Relaxed structures: F-43m CdSe(110) on Ia-3 Lu2O3(110)

6 cells of CdSe(110) on 2 of Lu2O3(110), with [1-1-1] along [001]; the film is strained by −3.3% and −3.3% in the plane and +3.4% along its normal. The learned potential PET-MAD placed the film on the substrate, for up to three pairs of terminations. DFT then relaxed up to 6 Å on each side of the interface, with the rest of the substrate held and the rest of the film rigid, and the same atoms of each slab alone.

The strained slab of F-43m CdSe(110) alone (66 Cd and 66 Se atoms), relaxed in r2SCAN+rVV10:
132
Lattice="5.9118 8.3605 0 -11.8235 8.3605 0 0 0 35.84" pbc="T T F"
Se 0.079 0.323 6.534
Se -5.833 4.504 6.533
Se -1.892 5.896 6.534
Se 2.05 7.293 6.534
Se -7.802 10.076 6.535
Se -3.862 11.47 6.534
Cd -3.44 4.002 7.308
Cd 0.502 5.397 7.308
Cd 4.443 6.79 7.307
Cd -9.352 8.183 7.306
Cd -5.409 9.575 7.306
Cd -1.469 10.97 7.307
Cd -0.323 1.459 8.849
Cd -6.235 5.639 8.849
Cd -2.294 7.033 8.848
Cd -4.264 12.607 8.848
Cd 1.648 8.426 8.851
Cd -8.206 11.213 8.85
Se -2.819 2.245 9.074
Se 1.123 3.639 9.074
Se -8.73 6.426 9.073
Se -4.79 7.819 9.074
Se -0.848 9.212 9.073
Se -6.759 13.393 9.074
Se 0.12 0.211 11.174
Se -5.791 4.391 11.174
Se -1.851 5.785 11.174
Se 2.092 7.177 11.175
Se -7.763 9.964 11.174
Se -3.821 11.358 11.174
Cd -3.296 3.606 11.276
Cd 0.645 4.998 11.275
Cd -9.208 7.785 11.275
Cd -5.266 9.179 11.275
Cd -1.326 10.572 11.275
Cd -7.236 14.753 11.275
Cd -0.327 1.466 13.452
Se -2.82 2.247 13.451
Se 1.121 3.641 13.451
Cd -6.239 5.646 13.452
Se -8.732 6.428 13.451
Cd -2.298 7.039 13.452
Se -4.791 7.821 13.451
Cd 1.643 8.433 13.452
Se -0.849 9.214 13.451
Cd -8.21 11.22 13.452
Cd -4.269 12.613 13.452
Se -6.761 13.395 13.451
Cd -3.283 3.556 15.686
Se -5.776 4.337 15.685
Cd 0.658 4.949 15.686
Se -1.835 5.731 15.685
Se 2.107 7.124 15.685
Cd -9.195 7.736 15.686
Se -11.688 8.518 15.685
Cd -5.254 9.129 15.686
Se -7.747 9.911 15.685
Cd -1.313 10.523 15.686
Se -3.805 11.304 15.685
Cd -7.224 14.703 15.686
Cd -0.327 1.466 17.921
Se -2.82 2.247 17.92
Se 1.121 3.641 17.92
Cd -6.239 5.646 17.921
Se -8.732 6.428 17.92
Cd -2.298 7.039 17.921
Se -4.791 7.821 17.92
Cd 1.643 8.433 17.921
Se -0.849 9.214 17.92
Cd -8.21 11.22 17.921
Cd -4.269 12.613 17.921
Se -6.761 13.395 17.92
Cd -3.283 3.556 20.155
Se -5.776 4.337 20.154
Cd 0.658 4.949 20.155
Se -1.835 5.731 20.154
Se 2.107 7.124 20.154
Cd -9.195 7.736 20.155
Se -11.688 8.518 20.154
Cd -5.254 9.129 20.155
Se -7.747 9.911 20.154
Cd -1.313 10.523 20.155
Se -3.805 11.304 20.154
Cd -7.224 14.703 20.155
Cd -0.327 1.466 22.39
Se -2.82 2.247 22.389
Se 1.121 3.641 22.389
Cd -6.239 5.646 22.39
Se -8.732 6.428 22.389
Cd -2.298 7.039 22.39
Se -4.791 7.821 22.389
Cd 1.643 8.433 22.39
Se -0.849 9.214 22.389
Cd -8.21 11.22 22.39
Cd -4.269 12.613 22.39
Se -6.761 13.395 22.389
Cd -3.294 3.607 24.564
Cd 0.647 5.001 24.564
Cd -9.206 7.787 24.564
Cd -5.265 9.181 24.564
Cd -1.324 10.574 24.564
Cd -7.236 14.755 24.564
Se 0.125 0.211 24.665
Se -5.787 4.392 24.665
Se -1.846 5.785 24.665
Se 2.095 7.178 24.665
Se -7.758 9.965 24.665
Se -3.817 11.359 24.665
Se -2.803 2.248 26.765
Se 1.138 3.642 26.765
Se -8.715 6.429 26.765
Se -4.774 7.822 26.765
Se -0.832 9.215 26.765
Se -6.744 13.396 26.765
Cd -0.308 1.462 26.993
Cd -6.22 5.642 26.993
Cd -2.279 7.035 26.993
Cd 1.662 8.429 26.993
Cd -8.191 11.216 26.993
Cd -4.25 12.609 26.993
Cd -3.424 4.007 28.53
Cd 0.517 5.4 28.53
Cd 4.458 6.794 28.53
Cd -9.336 8.187 28.53
Cd -5.395 9.58 28.53
Cd -1.454 10.974 28.53
Se 0.094 0.325 29.307
Se -5.818 4.506 29.307
Se -1.877 5.899 29.307
Se 2.064 7.292 29.307
Se -7.789 10.079 29.307
Se -3.847 11.473 29.307

The interface (66 Cd, 80 Lu, 120 O and 66 Se atoms), relaxed in r2SCAN+rVV10:
332
Lattice="5.9118 8.3605 0 -11.8235 8.3605 0 0 0 56" pbc="T T F"
Lu 1.667 4.94 7.334
O -5.064 4.956 7.339
O -3.636 7.742 7.262
O 5.231 7.742 7.262
O -6.857 9.109 7.261
O 2.011 9.109 7.261
O -8.02 13.316 7.339
Lu -1.288 13.3 7.334
O -0.438 5.33 7.429
O -3.394 13.69 7.429
Lu -1.708 7.018 7.547
Lu -7.609 11.172 7.526
Lu 1.258 11.172 7.526
Lu -4.664 15.379 7.547
O 1.951 2.932 7.603
O -1.005 11.293 7.603
O -2.59 3.157 7.654
Lu -4.771 9.493 7.707
Lu 4.097 9.493 7.707
O -5.546 11.518 7.654
Lu -4.627 6.384 8.84
Lu 4.241 6.384 8.84
O -9.61 8.266 8.871
O -0.742 8.266 8.871
O -6.918 6.172 9.001
O 1.949 6.173 9.001
Lu -1.437 4.136 9.091
Lu -4.393 12.496 9.091
O -0.464 2.188 9.156
Lu -7.423 8.334 9.175
Lu 1.444 8.334 9.175
O -3.42 10.548 9.156
O -2.495 6.112 9.269
O -5.451 14.472 9.269
O -5.255 8.445 9.532
O 3.612 8.445 9.532
Lu -10.188 10.306 9.473
Lu -1.321 10.306 9.473
O -7.92 10.463 9.516
O 0.948 10.463 9.516
Lu -1.287 7.152 10.834
Lu -4.243 15.513 10.834
O -2.499 3.146 10.882
O -4.913 5.439 10.854
O -5.455 11.506 10.882
O -7.869 13.799 10.854
Lu -1.303 1.327 11.045
O -0.446 5.077 10.975
Lu -4.259 9.687 11.045
O -3.402 13.438 10.975
O 1.973 3.367 11.135
Lu -7.19 5.506 11.067
Lu 1.678 5.506 11.067
O -0.983 11.727 11.135
O -8.06 7.6 11.218
O 0.807 7.6 11.218
O -11.003 9.106 11.231
O -2.136 9.106 11.231
Lu -4.619 3.291 11.283
Lu -7.575 11.652 11.283
Lu -1.674 4.319 12.636
O -2.252 6.504 12.641
O -5.079 8.356 12.556
O 3.788 8.356 12.556
Lu -4.63 12.679 12.636
O -5.208 14.865 12.641
O -8.164 10.13 12.791
O 0.703 10.13 12.791
Lu 1.478 2.09 12.876
Lu -4.434 6.27 12.876
Lu 4.434 6.27 12.876
Lu -1.478 10.451 12.876
O -0.704 2.41 12.961
O -3.659 10.771 12.961
O -6.615 6.037 13.111
O 2.252 6.037 13.111
Lu -7.194 8.222 13.116
Lu 1.674 8.222 13.116
O -3.788 4.185 13.196
O -6.744 12.545 13.196
Lu -1.282 0.906 14.446
Lu -4.238 9.267 14.446
O 2.123 3.41 14.522
O -0.832 4.946 14.53
O -0.832 11.77 14.522
O -3.788 13.306 14.53
O -10.852 9.18 14.607
O -1.985 9.18 14.607
Lu -1.674 7.038 14.686
Lu -7.586 11.219 14.686
Lu 1.282 11.219 14.686
Lu -4.63 15.399 14.686
O -3.927 7.134 14.842
O 4.941 7.134 14.842
O -8.419 7.459 14.765
O 0.449 7.459 14.765
O -6.361 9.409 14.85
O 2.507 9.409 14.85
Lu -7.586 5.364 14.926
Lu 1.282 5.364 14.926
O -3.659 4.094 16.176
O -6.615 12.454 16.176
O -0.971 2.046 16.261
Lu 1.282 2.229 16.256
O -3.927 10.406 16.261
Lu -1.674 10.589 16.256
O -6.361 6.411 16.411
O 2.507 6.411 16.411
Lu -1.478 4.18 16.496
Lu -7.39 8.361 16.496
Lu 1.478 8.361 16.496
Lu -4.434 12.541 16.496
O -8.419 10.31 16.581
O 0.449 10.31 16.581
Lu -4.238 6.132 16.736
O -1.985 6.315 16.731
Lu -7.194 14.492 16.736
O -4.941 14.675 16.731
O 0.704 4.267 16.816
O -2.252 12.627 16.816
Lu -4.238 2.997 18.066
O -8.419 7.312 18.142
O 0.449 7.312 18.142
Lu -7.194 11.357 18.066
O -6.361 9.262 18.227
O 2.507 9.262 18.227
O -10.852 9.587 18.15
O -1.985 9.587 18.15
Lu -1.282 1.322 18.306
Lu -7.194 5.503 18.306
Lu 1.674 5.503 18.306
Lu -4.238 9.683 18.306
O -3.927 7.541 18.385
O 4.941 7.541 18.385
O -2.123 3.414 18.462
O -5.079 4.951 18.47
Lu -10.542 7.454 18.546
Lu -1.674 7.454 18.546
O -5.079 11.775 18.462
O -8.035 13.311 18.47
O 0.844 4.196 19.826
O -2.126 12.535 19.795
Lu -7.576 8.514 19.884
Lu 1.252 8.501 19.852
O -8.149 10.69 19.888
O 0.685 10.691 19.875
O -2.251 5.941 20.044
O -5.206 14.311 20.047
Lu -4.431 6.266 20.08
Lu 4.439 6.276 20.114
Lu -1.477 10.431 20.119
Lu -10.338 10.451 20.099
O -6.607 6.606 20.166
O 2.247 6.597 20.232
O -0.7 1.852 20.329
Lu -1.266 4.029 20.33
Lu -4.215 12.41 20.324
O -0.861 8.343 20.39
O -9.698 8.368 20.428
O -3.658 10.232 20.375
Lu -7.163 5.134 21.682
Lu 1.696 5.093 21.732
O -3.827 7.6 21.747
O 2.091 9.159 21.716
O -4.957 4.996 21.775
O 5.093 7.568 21.794
O -6.678 9.186 21.776
Lu 1.29 11.244 21.914
O -7.905 13.405 21.875
O 2.023 2.969 22.034
O -2.503 3.278 21.99
Lu -1.715 7.022 21.981
Lu -7.577 11.247 21.971
Lu -4.6 15.421 21.98
O -0.429 5.24 22.118
O -0.975 11.319 22.113
O -5.4 11.663 22.075
O -3.395 13.578 22.092
Lu -1.651 1.184 22.215
Lu -4.589 9.569 22.236
O -0.714 8.463 23.138
O -6.837 6.404 23.308
O -0.345 2.321 23.409
Lu -4.664 6.479 23.367
O -9.537 8.338 23.351
Lu 4.271 6.491 23.471
Lu -1.438 4.173 23.587
Lu 1.466 8.376 23.559
Lu -4.396 12.589 23.613
O -2.676 5.868 23.691
O 1.995 6.181 23.691
Lu -7.374 8.415 23.695
Lu -10.12 10.25 23.805
O -5.465 14.418 23.795
O 3.534 8.402 23.91
Lu -1.197 10.287 23.905
O -8.009 10.513 23.904
O -3.358 10.688 23.903
O -5.126 8.484 24.022
O 1.039 10.5 23.97
Cd -4.671 9.908 25.704
Cd 1.397 6.168 25.877
Se -0.598 12.562 25.946
Se -0.184 0.296 26.014
Se -6.142 12.294 25.97
Cd -5.043 14.686 26.127
Se -0.107 4.074 26.168
Se -0.175 8.324 26.211
Cd 1.184 10.626 26.222
Se -6.793 8.461 26.536
Cd -5.429 6.363 26.898
Cd 1.158 2.03 27.264
Se -3.351 10.248 28.13
Se 2.86 6.169 28.151
Cd 4.262 8.375 28.181
Cd -1.642 4.248 28.296
Se -3.274 6.282 28.337
Se 2.714 10.501 28.327
Cd -1.866 12.39 28.265
Cd -7.195 12.535 28.311
Se -3.445 14.508 28.329
Cd -1.56 8.357 28.418
Cd -7.885 8.229 28.859
Se -8.928 10.623 29.017
Cd 1.506 6.232 30.445
Se 5.532 8.317 30.549
Cd -4.519 10.339 30.5
Se -0.391 12.45 30.51
Se -0.325 4.316 30.585
Cd -4.591 6.079 30.612
Se -0.186 8.264 30.641
Cd 1.29 10.431 30.575
Cd -4.656 14.618 30.646
Se -6.082 8.235 30.731
Se -6.086 12.443 30.683
Cd 1.014 2.122 30.86
Cd -1.663 4.125 32.842
Se -3.231 6.215 32.842
Se 2.681 6.215 32.842
Cd -7.574 8.305 32.842
Cd -1.663 8.305 32.842
Cd 4.249 8.305 32.842
Se -9.142 10.395 32.842
Se -3.231 10.395 32.842
Se 2.681 10.395 32.842
Cd -7.574 12.486 32.842
Cd -1.663 12.486 32.842
Se -3.231 14.575 32.842
Cd 1.293 2.035 35.077
Se -0.275 4.125 35.076
Cd -4.619 6.215 35.077
Cd 1.293 6.215 35.077
Se -6.186 8.305 35.076
Se -0.275 8.305 35.076
Se 5.637 8.305 35.076
Cd -4.619 10.396 35.077
Cd 1.293 10.396 35.077
Se -6.186 12.485 35.076
Se -0.275 12.485 35.076
Cd -4.619 14.576 35.077
Cd -1.663 4.125 37.311
Se -3.231 6.215 37.311
Se 2.681 6.215 37.311
Cd -7.574 8.305 37.311
Cd -1.663 8.305 37.311
Cd 4.249 8.305 37.311
Se -9.142 10.395 37.311
Se -3.231 10.395 37.311
Se 2.681 10.395 37.311
Cd -7.574 12.486 37.311
Cd -1.663 12.486 37.311
Se -3.231 14.575 37.311
Cd 1.293 2.035 39.546
Se -0.275 4.125 39.545
Cd -4.619 6.215 39.546
Cd 1.293 6.215 39.546
Se -6.186 8.305 39.545
Se -0.275 8.305 39.545
Se 5.637 8.305 39.545
Cd -4.619 10.396 39.546
Cd 1.293 10.396 39.546
Se -6.186 12.485 39.545
Se -0.275 12.485 39.545
Cd -4.619 14.576 39.546
Cd -1.663 4.125 41.78
Se -3.231 6.215 41.78
Se 2.681 6.215 41.78
Cd -7.574 8.305 41.78
Cd -1.663 8.305 41.78
Cd 4.249 8.305 41.78
Se -9.142 10.395 41.78
Se -3.231 10.395 41.78
Se 2.681 10.395 41.78
Cd -7.574 12.486 41.78
Cd -1.663 12.486 41.78
Se -3.231 14.575 41.78
Cd 1.241 2.028 43.955
Cd -4.671 6.208 43.955
Cd 1.241 6.208 43.955
Cd -4.671 10.389 43.955
Cd 1.241 10.389 43.955
Cd -4.671 14.569 43.955
Se -0.33 4.117 44.056
Se -6.241 8.297 44.056
Se -0.33 8.297 44.056
Se 5.582 8.297 44.056
Se -6.241 12.478 44.056
Se -0.33 12.478 44.056
Se -3.226 6.198 46.156
Se 2.686 6.198 46.156
Se -9.138 10.379 46.156
Se -3.226 10.379 46.156
Se 2.686 10.378 46.156
Se -3.226 14.559 46.156
Cd -1.653 4.109 46.384
Cd -7.564 8.289 46.384
Cd -1.653 8.289 46.384
Cd 4.259 8.289 46.384
Cd -7.564 12.469 46.384
Cd -1.653 12.469 46.384
Cd 0.821 2.018 47.921
Cd -5.091 6.198 47.921
Cd 0.821 6.198 47.921
Cd -5.091 10.378 47.921
Cd 0.821 10.378 47.921
Cd -5.091 14.558 47.921
Se -0.447 4.108 48.698
Se -6.359 8.289 48.698
Se -0.447 8.289 48.698
Se 5.465 8.288 48.698
Se -6.359 12.469 48.698
Se -0.447 12.469 48.698
